Relaxed crystal structures

TlBa2NbO6 (C2/m), relaxed in r2SCAN:
{"group": "C2/m", "cell": {"a": 10.309, "b": 5.951, "c": 5.982, "beta": 125.38}, "sites": [["Tl", "2a", 0, 0, 0], ["Ba", "4i", 0.2499, 0, 0.7486], ["Nb", "2d", 0, 0.5, 0.5], ["O", "4i", 0.2654, 0, 0.2232], ["O", "8j", 0.0219, 0.2645, 0.288]]}

Lu2NbO5(OH) (Pc), relaxed in r2SCAN:
{"group": "Pc", "cell": {"a": 8.157, "b": 5.563, "c": 5.304, "beta": 109.12}, "sites": [["Lu", "2a", 0, 0.7885, 0.25], ["Lu", "2a", 0.6539, 0.7954, 0.5171], ["Nb", "2a", 0.3096, 0.3142, 0.3569], ["O", "2a", 0.1431, 0.4362, 0.5384], ["O", "2a", 0.1539, 0.0843, 0.1577], ["O", "2a", 0.4344, 0.3902, 0.1084], ["O", "2a", 0.4858, 0.1206, 0.5784], ["O", "2a", 0.8204, 0.9479, 0.8836], ["O", "2a", 0.7651, 0.435, 0.7289], ["H", "2a", 0.6916, 0.34, 0.5813]]}

Lu2NbO5(OH) (P-1), no spin, relaxed in r2SCAN:
{"group": "P-1", "cell": {"a": 5.332, "b": 5.183, "c": 16.405, "alpha": 85.65, "beta": 94.54, "gamma": 97.25}, "sites": [["Lu", "2i", 0.5183, 0.7321, 0.0846], ["Lu", "2i", 0.052, 0.6994, 0.2413], ["Lu", "2i", 0.0855, 0.1665, 0.3942], ["Lu", "2i", 0.5849, 0.6681, 0.3924], ["Nb", "2i", 0.0149, 0.2357, 0.0675], ["Nb", "2i", 0.5561, 0.1948, 0.2591], ["O", "2i", 0.7574, 0.4526, 0.0205], ["O", "2i", 0.2518, 0.0388, 0.0205], ["O", "2i", 0.1834, 0.4709, 0.1394], ["O", "2i", 0.8772, 0.9695, 0.139], ["O", "2i", 0.39, 0.9597, 0.1865], ["O", "2i", 0.6908, 0.4616, 0.1867], ["O", "2i", 0.8018, 0.9571, 0.3061], ["O", "2i", 0.3336, 0.414, 0.3074], ["O", "2i", 0.8365, 0.441, 0.344], ["O", "2i", 0.3114, 0.9197, 0.343], ["O", "2i", 0.2609, 0.499, 0.4768], ["O", "2i", 0.7562, 0.9947, 0.4768], ["H", "2i", 0.1339, 0.6157, 0.466], ["H", "2i", 0.6452, 0.1282, 0.4736]]}

Lu2NbO5(OH) (P1), relaxed in r2SCAN:
{"group": "P1", "cell": {"a": 5.33, "b": 5.182, "c": 16.405, "alpha": 85.65, "beta": 94.53, "gamma": 97.28}, "sites": [["Lu", "1a", 0.5183, 0.7321, 0.0846], ["Lu", "1a", 0.4818, 0.2681, 0.9153], ["Lu", "1a", 0.052, 0.6995, 0.2412], ["Lu", "1a", 0.9483, 0.3007, 0.7587], ["Lu", "1a", 0.0862, 0.1677, 0.3941], ["Lu", "1a", 0.9159, 0.834, 0.6058], ["Lu", "1a", 0.5858, 0.6688, 0.3922], ["Lu", "1a", 0.4163, 0.333, 0.6074], ["Nb", "1a", 0.0148, 0.2358, 0.0673], ["Nb", "1a", 0.9853, 0.7643, 0.9325], ["Nb", "1a", 0.5563, 0.1951, 0.2592], ["Nb", "1a", 0.4443, 0.8055, 0.7407], ["O", "1a", 0.7575, 0.453, 0.0203], ["O", "1a", 0.2427, 0.5472, 0.9794], ["O", "1a", 0.2518, 0.0387, 0.0204], ["O", "1a", 0.7483, 0.9615, 0.9794], ["O", "1a", 0.183, 0.471, 0.1392], ["O", "1a", 0.8171, 0.5291, 0.8605], ["O", "1a", 0.8775, 0.9693, 0.1389], ["O", "1a", 0.1228, 0.0305, 0.8609], ["O", "1a", 0.3904, 0.9593, 0.1866], ["O", "1a", 0.6101, 0.0401, 0.8134], ["O", "1a", 0.6904, 0.4613, 0.1865], ["O", "1a", 0.3097, 0.5382, 0.813], ["O", "1a", 0.8022, 0.9564, 0.3061], ["O", "1a", 0.1982, 0.043, 0.6937], ["O", "1a", 0.333, 0.4145, 0.3073], ["O", "1a", 0.6669, 0.5855, 0.6924], ["O", "1a", 0.8343, 0.4388, 0.3435], ["O", "1a", 0.1632, 0.5581, 0.6559], ["O", "1a", 0.3113, 0.9197, 0.3431], ["O", "1a", 0.6873, 0.0786, 0.6569], ["O", "1a", 0.2604, 0.4961, 0.4769], ["O", "1a", 0.7402, 0.4981, 0.5228], ["O", "1a", 0.7532, 0.9933, 0.4773], ["O", "1a", 0.242, 0.0019, 0.523], ["H", "1a", 0.1569, 0.6362, 0.4689], ["H", "1a", 0.6679, 0.1471, 0.475], ["H", "1a", 0.8848, 0.4035, 0.5332], ["H", "1a", 0.3809, 0.8991, 0.5259]]}

Lu2NbO5(OH) (P-1), relaxed in r2SCAN:
{"group": "P-1", "cell": {"a": 5.35, "b": 5.2, "c": 16.298, "alpha": 85.52, "beta": 94.64, "gamma": 98.02}, "sites": [["Lu", "2i", 0.7683, 0.982, 0.0841], ["Lu", "2i", 0.3019, 0.9494, 0.2396], ["Lu", "2i", 0.3352, 0.4159, 0.3935], ["Lu", "2i", 0.8362, 0.9171, 0.3919], ["Nb", "2i", 0.2643, 0.4864, 0.0652], ["Nb", "2i", 0.8067, 0.4446, 0.2594], ["O", "2i", 0.0288, 0.7327, 0.0178], ["O", "2i", 0.4791, 0.2598, 0.0176], ["O", "2i", 0.4288, 0.7216, 0.1392], ["O", "2i", 0.1321, 0.2181, 0.1387], ["O", "2i", 0.6433, 0.2106, 0.1849], ["O", "2i", 0.9371, 0.7103, 0.1848], ["O", "2i", 0.0517, 0.2059, 0.3057], ["O", "2i", 0.5843, 0.6635, 0.3069], ["O", "2i", 0.0852, 0.6884, 0.3429], ["O", "2i", 0.563, 0.1701, 0.343], ["O", "2i", 0.5097, 0.7467, 0.4765], ["O", "2i", 0.0072, 0.2466, 0.4778], ["H", "2i", 0.3947, 0.8742, 0.4669], ["H", "2i", 0.8855, 0.3674, 0.4733]]}

Lu2NbO5(OH) (P1), no spin, relaxed in r2SCAN:
{"group": "P1", "cell": {"a": 5.348, "b": 5.2, "c": 16.297, "alpha": 85.53, "beta": 94.63, "gamma": 98.03}, "sites": [["Lu", "1a", 0.7683, 0.982, 0.0841], ["Lu", "1a", 0.2317, 0.018, 0.9156], ["Lu", "1a", 0.3019, 0.9494, 0.2394], ["Lu", "1a", 0.6983, 0.0507, 0.7603], ["Lu", "1a", 0.336, 0.4168, 0.3933], ["Lu", "1a", 0.6661, 0.5849, 0.6064], ["Lu", "1a", 0.8368, 0.9185, 0.3916], ["Lu", "1a", 0.1653, 0.0839, 0.608], ["Nb", "1a", 0.2643, 0.4863, 0.065], ["Nb", "1a", 0.7358, 0.5136, 0.9347], ["Nb", "1a", 0.8066, 0.4449, 0.2595], ["Nb", "1a", 0.1935, 0.5556, 0.7402], ["O", "1a", 0.0287, 0.7326, 0.0176], ["O", "1a", 0.9714, 0.2673, 0.982], ["O", "1a", 0.4793, 0.2598, 0.0175], ["O", "1a", 0.5208, 0.7401, 0.9822], ["O", "1a", 0.4285, 0.7217, 0.139], ["O", "1a", 0.5717, 0.2781, 0.8607], ["O", "1a", 0.1323, 0.2179, 0.1385], ["O", "1a", 0.8679, 0.7818, 0.8611], ["O", "1a", 0.6437, 0.2103, 0.1849], ["O", "1a", 0.3565, 0.7892, 0.8149], ["O", "1a", 0.9367, 0.7101, 0.1846], ["O", "1a", 0.0635, 0.2893, 0.8149], ["O", "1a", 0.0519, 0.2055, 0.3056], ["O", "1a", 0.9483, 0.7944, 0.694], ["O", "1a", 0.5838, 0.664, 0.3068], ["O", "1a", 0.4163, 0.336, 0.6928], ["O", "1a", 0.0835, 0.6867, 0.3427], ["O", "1a", 0.9146, 0.311, 0.6569], ["O", "1a", 0.5623, 0.1699, 0.3428], ["O", "1a", 0.4356, 0.8278, 0.657], ["O", "1a", 0.5075, 0.7453, 0.4769], ["O", "1a", 0.4894, 0.2504, 0.5232], ["O", "1a", 0.0047, 0.2433, 0.4781], ["O", "1a", 0.9925, 0.749, 0.5215], ["H", "1a", 0.4184, 0.895, 0.4695], ["H", "1a", 0.916, 0.393, 0.4756], ["H", "1a", 0.6296, 0.1515, 0.5315], ["H", "1a", 0.141, 0.662, 0.5256]]}

Ba2BiNbO6 (R-3), no spin, relaxed in r2SCAN:
{"group": "R-3", "cell": {"a": 6.095, "c": 14.71}, "sites": [["Ba", "6c", 0, 0, 0.2512], ["Bi", "3a", 0, 0, 0], ["Nb", "3b", 0, 0, 0.5], ["O", "18f", 0.0297, 0.4612, 0.2446]]}

Lu2NbO5(OH) (P-1), relaxed in r2SCAN:
{"group": "P-1", "cell": {"a": 5.352, "b": 5.205, "c": 32.385, "alpha": 90.72, "beta": 89.35, "gamma": 98.02}, "sites": [["Lu", "2i", 0.7475, 0.0029, 0.0422], ["Lu", "2i", 0.2429, 0.0085, 0.1198], ["Lu", "2i", 0.7379, 0.0144, 0.2041], ["Lu", "2i", 0.2329, 0.0204, 0.2818], ["Lu", "2i", 0.2283, 0.5252, 0.3588], ["Lu", "2i", 0.729, 0.026, 0.358], ["Lu", "2i", 0.5034, 0.7471, 0.4659], ["Lu", "2i", 0.0026, 0.2471, 0.4659], ["Nb", "2i", 0.2481, 0.5024, 0.0326], ["Nb", "2i", 0.7423, 0.509, 0.1294], ["Nb", "2i", 0.2386, 0.514, 0.1946], ["Nb", "2i", 0.7327, 0.5204, 0.2918], ["O", "2i", 0.0249, 0.7371, 0.0088], ["O", "2i", 0.474, 0.2641, 0.0088], ["O", "2i", 0.3943, 0.756, 0.0696], ["O", "2i", 0.0974, 0.2537, 0.0696], ["O", "2i", 0.596, 0.2554, 0.0924], ["O", "2i", 0.8929, 0.7578, 0.0924], ["O", "2i", 0.9657, 0.2744, 0.1531], ["O", "2i", 0.5163, 0.7473, 0.1532], ["O", "2i", 0.0152, 0.7485, 0.1708], ["O", "2i", 0.4647, 0.2757, 0.1708], ["O", "2i", 0.3844, 0.7677, 0.2316], ["O", "2i", 0.0884, 0.2641, 0.2314], ["O", "2i", 0.5882, 0.2682, 0.2544], ["O", "2i", 0.8813, 0.7678, 0.2544], ["O", "2i", 0.9662, 0.2935, 0.3149], ["O", "2i", 0.4987, 0.7513, 0.3156], ["O", "2i", 0.9907, 0.7854, 0.3336], ["O", "2i", 0.4684, 0.2672, 0.3334], ["O", "2i", 0.3814, 0.8789, 0.4005], ["O", "2i", 0.878, 0.3768, 0.4009], ["O", "2i", 0.3537, 0.3958, 0.4234], ["O", "2i", 0.8526, 0.8936, 0.4231], ["O", "2i", 0.7526, 0.497, 0.4915], ["O", "2i", 0.2525, 0.9969, 0.4913], ["H", "2i", 0.2618, -0.0041, 0.3952], ["H", "2i", 0.7604, 0.4995, 0.3986], ["H", "2i", 0.4632, 0.2655, 0.4259], ["H", "2i", 0.9729, 0.7745, 0.4261]]}

Lu2NbO5(OH) (P1), relaxed in r2SCAN:
{"group": "P1", "cell": {"a": 9.358, "b": 9.304, "c": 4.836, "alpha": 89.3, "beta": 90.51, "gamma": 120.68}, "sites": [["Lu", "1a", 0.36, 0, 0], ["Lu", "1a", 0.0023, 0.3528, 0.0003], ["Lu", "1a", 0.6347, 0.6321, 0.0055], ["Lu", "1a", 0.7051, -0.014, 0.49], ["Lu", "1a", 0.0145, 0.6938, 0.5026], ["Lu", "1a", 0.3282, 0.3009, 0.4995], ["Nb", "1a", -0.0019, 0.9774, 0.0182], ["Nb", "1a", 0.3255, 0.6415, 0.4811], ["Nb", "1a", 0.672, 0.3092, 0.4776], ["O", "1a", 0.117, 0.9004, 0.7869], ["O", "1a", 0.0872, 0.1999, 0.7376], ["O", "1a", 0.7975, 0.8789, 0.787], ["O", "1a", 0.9272, 0.1144, 0.2346], ["O", "1a", 0.2169, 0.0986, 0.2049], ["O", "1a", 0.8846, 0.7838, 0.2394], ["O", "1a", 0.4673, 0.8643, 0.7624], ["O", "1a", 0.1327, 0.5678, 0.7191], ["O", "1a", 0.4296, 0.5452, 0.7167], ["O", "1a", 0.8788, 0.4533, 0.2535], ["O", "1a", 0.5868, 0.1147, 0.2648], ["O", "1a", 0.5682, 0.4234, 0.2854], ["O", "1a", 0.2513, 0.7809, 0.2938], ["O", "1a", 0.232, 0.4482, 0.2626], ["O", "1a", 0.54, 0.7631, 0.2548], ["O", "1a", 0.7899, 0.2298, 0.7084], ["O", "1a", 0.4734, 0.2158, 0.717], ["O", "1a", 0.7845, 0.533, 0.766], ["H", "1a", 0.024, 0.1711, 0.5619], ["H", "1a", 0.4932, 0.8228, 0.934], ["H", "1a", 0.8158, 0.4993, 0.9411]]}
